Relaxed structures: CdTiTeO6

In CdTiTeO6, every Te atom was replaced by S, Se or W. Each began in the structure of CdTiTeO6, and the atoms and the lattice relaxed within its symmetry.

CdTiTeO6 (P312), relaxed in LDA (GPAW):
{"group": "P312", "cell": {"a": 5.112, "c": 4.672}, "sites": [["Cd", "1a", 0, 0, 0], ["O", "6l", 0.3715, 0.0058, 0.2762], ["Te", "1f", "2/3", "1/3", 0.5], ["Ti", "1d", "1/3", "2/3", 0.5]]}

CdTiTeO6 (P312), relaxed in B3LYP (our DFT code):
{"group": "P312", "cell": {"a": 5.195, "c": 4.894}, "sites": [["Cd", "1a", 0, 0, 0], ["O", "6l", 0.3733, 0.0053, 0.2846], ["Te", "1f", "2/3", "1/3", 0.5], ["Ti", "1d", "1/3", "2/3", 0.5]]}

CdTiSO6 (P312), relaxed in PBEsol (our DFT code):
{"group": "P312", "cell": {"a": 4.865, "c": 4.72}, "sites": [["Cd", "1a", 0, 0, 0], ["O", "6l", 0.3964, 0.0405, 0.2967], ["S", "1f", "2/3", "1/3", 0.5], ["Ti", "1d", "1/3", "2/3", 0.5]]}

CdTiSO6 (P312), relaxed in r2SCAN (our DFT code):
{"group": "P312", "cell": {"a": 4.864, "c": 4.746}, "sites": [["Cd", "1a", 0, 0, 0], ["O", "6l", 0.3968, 0.0414, 0.2979], ["S", "1f", "2/3", "1/3", 0.5], ["Ti", "1d", "1/3", "2/3", 0.5]]}

CdTiSO6 (P312), relaxed in LDA (GPAW):
{"group": "P312", "cell": {"a": 4.831, "c": 4.617}, "sites": [["Cd", "1a", 0, 0, 0], ["O", "6l", 0.3958, 0.041, 0.2939], ["S", "1f", "2/3", "1/3", 0.5], ["Ti", "1d", "1/3", "2/3", 0.5]]}

CdTiSO6 (P312), relaxed in r2SCAN+rVV10 (our DFT code):
{"group": "P312", "cell": {"a": 4.857, "c": 4.706}, "sites": [["Cd", "1a", 0, 0, 0], ["O", "6l", 0.3967, 0.0413, 0.2963], ["S", "1f", "2/3", "1/3", 0.5], ["Ti", "1d", "1/3", "2/3", 0.5]]}

CdTiSO6 (P312), relaxed in B3LYP (our DFT code):
{"group": "P312", "cell": {"a": 4.888, "c": 4.827}, "sites": [["Cd", "1a", 0, 0, 0], ["O", "6l", 0.3976, 0.041, 0.3014], ["S", "1f", "2/3", "1/3", 0.5], ["Ti", "1d", "1/3", "2/3", 0.5]]}

CdTiSeO6 (P312), relaxed in PBEsol (our DFT code):
{"group": "P312", "cell": {"a": 5.002, "c": 4.776}, "sites": [["Cd", "1a", 0, 0, 0], ["O", "6l", 0.3839, 0.0211, 0.2861], ["Se", "1f", "2/3", "1/3", 0.5], ["Ti", "1d", "1/3", "2/3", 0.5]]}

CdTiSeO6 (P312), relaxed in r2SCAN (our DFT code):
{"group": "P312", "cell": {"a": 4.999, "c": 4.8}, "sites": [["Cd", "1a", 0, 0, 0], ["O", "6l", 0.3849, 0.0229, 0.2879], ["Se", "1f", "2/3", "1/3", 0.5], ["Ti", "1d", "1/3", "2/3", 0.5]]}

CdTiSeO6 (P312), relaxed in LDA (GPAW):
{"group": "P312", "cell": {"a": 4.968, "c": 4.671}, "sites": [["Cd", "1a", 0, 0, 0], ["O", "6l", 0.3827, 0.0211, 0.2828], ["Se", "1f", "2/3", "1/3", 0.5], ["Ti", "1d", "1/3", "2/3", 0.5]]}

CdTiSeO6 (P312), relaxed in r2SCAN+rVV10 (our DFT code):
{"group": "P312", "cell": {"a": 4.99, "c": 4.758}, "sites": [["Cd", "1a", 0, 0, 0], ["O", "6l", 0.3849, 0.0228, 0.2861], ["Se", "1f", "2/3", "1/3", 0.5], ["Ti", "1d", "1/3", "2/3", 0.5]]}

CdTiSeO6 (P312), relaxed in B3LYP (our DFT code):
{"group": "P312", "cell": {"a": 5.029, "c": 4.881}, "sites": [["Cd", "1a", 0, 0, 0], ["O", "6l", 0.3857, 0.0225, 0.2917], ["Se", "1f", "2/3", "1/3", 0.5], ["Ti", "1d", "1/3", "2/3", 0.5]]}

CdTiWO6 (P312), relaxed in PBEsol (our DFT code):
{"group": "P312", "cell": {"a": 5.105, "c": 4.773}, "sites": [["Cd", "1a", 0, 0, 0], ["O", "6l", 0.3695, 0.005, 0.2793], ["Ti", "1d", "1/3", "2/3", 0.5], ["W", "1f", "2/3", "1/3", 0.5]]}

CdTiWO6 (P312), relaxed in r2SCAN (our DFT code):
{"group": "P312", "cell": {"a": 5.12, "c": 4.791}, "sites": [["Cd", "1a", 0, 0, 0], ["O", "6l", 0.3711, 0.0057, 0.2803], ["Ti", "1d", "1/3", "2/3", 0.5], ["W", "1f", "2/3", "1/3", 0.5]]}

CdTiWO6 (P312), relaxed in LDA (GPAW):
{"group": "P312", "cell": {"a": 5.064, "c": 4.658}, "sites": [["Cd", "1a", 0, 0, 0], ["O", "6l", 0.369, 0.0057, 0.276], ["Ti", "1d", "1/3", "2/3", 0.5], ["W", "1f", "2/3", "1/3", 0.5]]}

CdTiWO6 (P312), relaxed in r2SCAN+rVV10 (our DFT code):
{"group": "P312", "cell": {"a": 5.112, "c": 4.743}, "sites": [["Cd", "1a", 0, 0, 0], ["O", "6l", 0.3711, 0.0055, 0.2781], ["Ti", "1d", "1/3", "2/3", 0.5], ["W", "1f", "2/3", "1/3", 0.5]]}

CdTiWO6 (P312), relaxed in B3LYP (our DFT code):
{"group": "P312", "cell": {"a": 5.152, "c": 4.888}, "sites": [["Cd", "1a", 0, 0, 0], ["O", "6l", 0.3725, 0.0058, 0.2849], ["Ti", "1d", "1/3", "2/3", 0.5], ["W", "1f", "2/3", "1/3", 0.5]]}

CdTiSeO6 (P312), held on the lattice of CdTiTeO6, relaxed in HSE06 (our DFT code):
{"group": "P312", "cell": {"a": 5.145, "c": 4.849}, "sites": [["Cd", "1a", 0, 0, 0], ["O", "6l", 0.3902, 0.0246, 0.2945], ["Se", "1f", "2/3", "1/3", 0.5], ["Ti", "1d", "1/3", "2/3", 0.5]]}

CdTiSeO6 (P312), held on the lattice of CdTiTeO6, relaxed in PBEsol (our DFT code):
{"group": "P312", "cell": {"a": 5.163, "c": 4.787}, "sites": [["Cd", "1a", 0, 0, 0], ["O", "6l", 0.387, 0.0215, 0.2894], ["Se", "1f", "2/3", "1/3", 0.5], ["Ti", "1d", "1/3", "2/3", 0.5]]}

CdTiSeO6 (P312), held on the lattice of CdTiTeO6, relaxed in r2SCAN (our DFT code):
{"group": "P312", "cell": {"a": 5.161, "c": 4.807}, "sites": [["Cd", "1a", 0, 0, 0], ["O", "6l", 0.3883, 0.0234, 0.2907], ["Se", "1f", "2/3", "1/3", 0.5], ["Ti", "1d", "1/3", "2/3", 0.5]]}

CdTiSeO6 (P312), held on the lattice of CdTiTeO6, relaxed in LDA (GPAW):
{"group": "P312", "cell": {"a": 5.112, "c": 4.672}, "sites": [["Cd", "1a", 0, 0, 0], ["O", "6l", 0.3852, 0.0215, 0.2858], ["Se", "1f", "2/3", "1/3", 0.5], ["Ti", "1d", "1/3", "2/3", 0.5]]}

CdTiSeO6 (P312), held on the lattice of CdTiTeO6, relaxed in r2SCAN+rVV10 (our DFT code):
{"group": "P312", "cell": {"a": 5.153, "c": 4.762}, "sites": [["Cd", "1a", 0, 0, 0], ["O", "6l", 0.388, 0.0233, 0.2888], ["Se", "1f", "2/3", "1/3", 0.5], ["Ti", "1d", "1/3", "2/3", 0.5]]}

CdTiSeO6 (P312), held on the lattice of CdTiTeO6, relaxed in B3LYP (our DFT code):
{"group": "P312", "cell": {"a": 5.195, "c": 4.895}, "sites": [["Cd", "1a", 0, 0, 0], ["O", "6l", 0.3893, 0.0229, 0.2946], ["Se", "1f", "2/3", "1/3", 0.5], ["Ti", "1d", "1/3", "2/3", 0.5]]}
